Relaxed structures from a DFT study of CF2O adsorbed on W(110)

They can include metastable forms and reference structures, such as a clean host or a free molecule. Learned potentials proposed many of the starting structures, and made any amorphous part.

A slab (CF2OW64), relaxed in rev-vdW-DF2 with the first 32 atoms held:
68
Lattice="10.9878 0 0 -3.6626 10.3594 0 0 0 22.5" pbc="T T F"
W 0 0 6
W 2.747 0 6
W 5.494 0 6
W 8.241 0 6
W -0.916 2.59 6
W 1.831 2.59 6
W 4.578 2.59 6
W 7.325 2.59 6
W -1.831 5.18 6
W 0.916 5.18 6
W 3.663 5.18 6
W 6.41 5.18 6
W -2.747 7.769 6
W 0 7.769 6
W 2.747 7.769 6
W 5.494 7.769 6
W 0.916 1.295 8.243
W 3.663 1.295 8.243
W 6.41 1.295 8.243
W 9.156 1.295 8.243
W 0 3.885 8.243
W 2.747 3.885 8.243
W 5.494 3.885 8.243
W 8.241 3.885 8.243
W -0.916 6.475 8.243
W 1.831 6.475 8.243
W 4.578 6.475 8.243
W 7.325 6.475 8.243
W -1.831 9.064 8.243
W 0.916 9.064 8.243
W 3.663 9.064 8.243
W 6.41 9.064 8.243
W 0.002 0.001 10.491
W 2.748 -0.001 10.493
W -0.915 2.59 10.49
W 1.831 2.587 10.491
W 4.583 2.577 10.477
W 7.321 2.591 10.492
W -1.833 5.184 10.492
W 0.916 5.184 10.488
W 3.665 5.163 10.479
W 6.397 5.189 10.515
W -2.733 7.77 10.477
W 0.004 7.768 10.487
W 2.755 7.764 10.489
W 5.51 7.772 10.479
W 1.834 10.356 10.487
W 4.575 10.358 10.488
W 2.742 3.874 12.636
W 1.823 6.468 12.648
W 3.666 9.075 12.648
W 6.419 9.073 12.637
W 0.925 1.288 12.661
W 3.675 1.296 12.651
W 6.411 1.313 12.658
W 9.164 1.289 12.664
W 8.31 3.836 12.65
W 0.008 3.879 12.664
W 5.508 3.853 12.7
W -0.932 6.467 12.658
W 4.523 6.514 12.715
W 7.361 6.473 12.7
W -1.828 9.053 12.651
W 0.92 9.062 12.654
O 5.945 5.509 14.103
C 4.87 6.27 14.832
F 4.242 5.391 15.645
F 5.491 7.158 15.641

A slab (CF2OW64), relaxed in rev-vdW-DF2 with the first 32 atoms held:
68
Lattice="10.9878 0 0 -3.6626 10.3594 0 0 0 22.5" pbc="T T F"
W 0 0 6
W 2.747 0 6
W 5.494 0 6
W 8.241 0 6
W -0.916 2.59 6
W 1.831 2.59 6
W 4.578 2.59 6
W 7.325 2.59 6
W -1.831 5.18 6
W 0.916 5.18 6
W 3.663 5.18 6
W 6.41 5.18 6
W -2.747 7.769 6
W 0 7.769 6
W 2.747 7.769 6
W 5.494 7.769 6
W 0.916 1.295 8.243
W 3.663 1.295 8.243
W 6.41 1.295 8.243
W 9.156 1.295 8.243
W 0 3.885 8.243
W 2.747 3.885 8.243
W 5.494 3.885 8.243
W 8.241 3.885 8.243
W -0.916 6.475 8.243
W 1.831 6.475 8.243
W 4.578 6.475 8.243
W 7.325 6.475 8.243
W -1.831 9.064 8.243
W 0.916 9.064 8.243
W 3.663 9.064 8.243
W 6.41 9.064 8.243
W 5.489 0.002 10.524
W 8.229 0.016 10.521
W 10.978 0.009 10.491
W -0.901 2.585 10.489
W 1.846 2.58 10.486
W 4.592 2.585 10.495
W 7.353 2.599 10.475
W -1.828 5.185 10.49
W 0.921 5.172 10.49
W 3.662 5.181 10.48
W 6.405 5.187 10.474
W -0.018 7.756 10.469
W 2.73 7.776 10.505
W 5.486 7.779 10.474
W 8.23 7.772 10.485
W -0.91 10.352 10.5
W 5.505 3.916 12.637
W 8.267 3.945 12.61
W 1.818 6.413 12.642
W -0.909 6.479 12.646
W 4.554 6.49 12.643
W 7.304 6.495 12.646
W 6.372 9.069 12.649
W 0.92 1.288 12.65
W 3.694 1.252 12.707
W 9.2 1.285 12.733
W 6.459 1.462 12.743
W 0.011 3.88 12.652
W 2.773 3.85 12.65
W -1.858 9.05 12.652
W 0.826 8.999 12.721
W 3.655 9.006 12.675
C 5.139 0.403 14.183
O 2.226 9.555 14.191
F 7.889 1.371 14.373
F 4.801 0.69 15.471

A slab (CF2OW64), relaxed in rev-vdW-DF2 with the first 32 atoms held:
68
Lattice="10.9878 0 0 -3.6626 10.3594 0 0 0 22.5" pbc="T T F"
W 0 0 6
W 2.747 0 6
W 5.494 0 6
W 8.241 0 6
W -0.916 2.59 6
W 1.831 2.59 6
W 4.578 2.59 6
W 7.325 2.59 6
W -1.831 5.18 6
W 0.916 5.18 6
W 3.663 5.18 6
W 6.41 5.18 6
W -2.747 7.769 6
W 0 7.769 6
W 2.747 7.769 6
W 5.494 7.769 6
W 0.916 1.295 8.243
W 3.663 1.295 8.243
W 6.41 1.295 8.243
W 9.156 1.295 8.243
W 0 3.885 8.243
W 2.747 3.885 8.243
W 5.494 3.885 8.243
W 8.241 3.885 8.243
W -0.916 6.475 8.243
W 1.831 6.475 8.243
W 4.578 6.475 8.243
W 7.325 6.475 8.243
W -1.831 9.064 8.243
W 0.916 9.064 8.243
W 3.663 9.064 8.243
W 6.41 9.064 8.243
W -0.002 0.005 10.489
W 2.747 0 10.493
W 8.241 0.002 10.485
W 1.826 2.59 10.489
W 4.567 2.577 10.468
W 7.321 2.597 10.501
W 10.063 2.596 10.489
W 0.914 5.179 10.485
W 3.664 5.179 10.499
W 6.4 5.186 10.508
W 9.148 5.181 10.501
W -2.738 7.784 10.468
W 0.003 7.769 10.489
W 2.759 7.761 10.492
W 5.495 7.769 10.499
W 1.833 10.357 10.489
W 3.66 1.292 12.647
W 6.404 1.277 12.648
W 2.74 3.88 12.641
W -0.9 6.486 12.648
W -1.829 9.068 12.647
W 6.412 9.073 12.641
W 0.914 1.297 12.656
W 9.136 1.312 12.655
W 5.457 3.834 12.662
W -0.022 3.899 12.655
W 8.275 3.861 12.693
W 1.847 6.462 12.659
W 7.362 6.526 12.662
W 0.916 9.064 12.658
W 3.68 9.054 12.659
W 4.554 6.492 12.779
O 6.791 4.906 14.057
C 5.657 5.716 14.597
F 6.258 6.627 15.447
F 4.998 4.859 15.458
